Cubic BaSnSO6 from first principles

This crystal was derived from BaPbSO6 (F-43m; itself a randomly generated crystal) by replacing Pb by Sn.

VASP relaxed the cell in PBE, with PBE PAW potentials (O, S, Sn_d, Ba_sv_GW), a 520 eV cutoff, Gaussian smearing of 0.1 eV. A copy was also relaxed with the machine-learned potential MACE-MPA-0, r2SCAN (VASP) and PBEsol (Quantum ESPRESSO).

Computing times, on virtual CPUs of a shared server
Method | k-points | One run
PBE (VASP) | 6×6×6 | not given
PBEsol (Quantum ESPRESSO) | 6×6×6 | 2.4 min on 1 CPU
r2SCAN (VASP) | 6×6×6 | not given
MACE-MPA-0 | n/a | under 1 s on 1 CPU
One run is the wall time to compute the 9-atom cell from scratch, at fixed geometry with those k-points, plus any analysis of its bands, orbitals and charges, which differs between methods.

A machine-learned potential finds that this structure, once disturbed, distorts and gains at least 534 meV per atom. The density of states is a broadened average over interpolated bands, and can be 20% or more from the value at the Fermi level itself. The orbitals' densities at the program's own Fermi level add up to more than the PBE density of states. Two such values in three are over 10% too low, and some by half. The formation energy's elemental references include the S8 molecule.

{"space_group": "F-43m (No. 216)", "abc_angstrom": [7.702, 7.702, 7.702], "angles": [90, 90, 90], "sites": [["O", "24f", 0, 0, 0.2239], ["S", "4a", 0, 0, 0], ["Ba", "4c", 0.25, 0.25, 0.25], ["Sn", "4b", 0, 0, 0.5]]}

Property | PBE | MACE-MPA-0 | r2SCAN | PBEsol
Formation energy (eV/atom) | −1.162 | −1.364 | n/a | −1.292
Volume per atom (Å³) | 12.69 | 12.89 | 12.14 | 12.19
Bulk modulus (GPa) | 118 | 120 | n/a | n/a
Density of states at E_F (states/eV per atom) | 0.35 | n/a | 0.17 | 0.28
Shear modulus (GPa) | 86 | 87 | n/a | n/a
Debye temperature from elasticity (K) | 555 | 559 | n/a | n/a

It has no band gap in PBE, and the states at the Fermi level are mainly O p. Local-orbital LDA in the program SIESTA disagrees on the bulk modulus, giving 152 GPa.

At 0 K, PBE finds it unstable, with imaginary vibration at the zone centre (down to 141i cm⁻¹).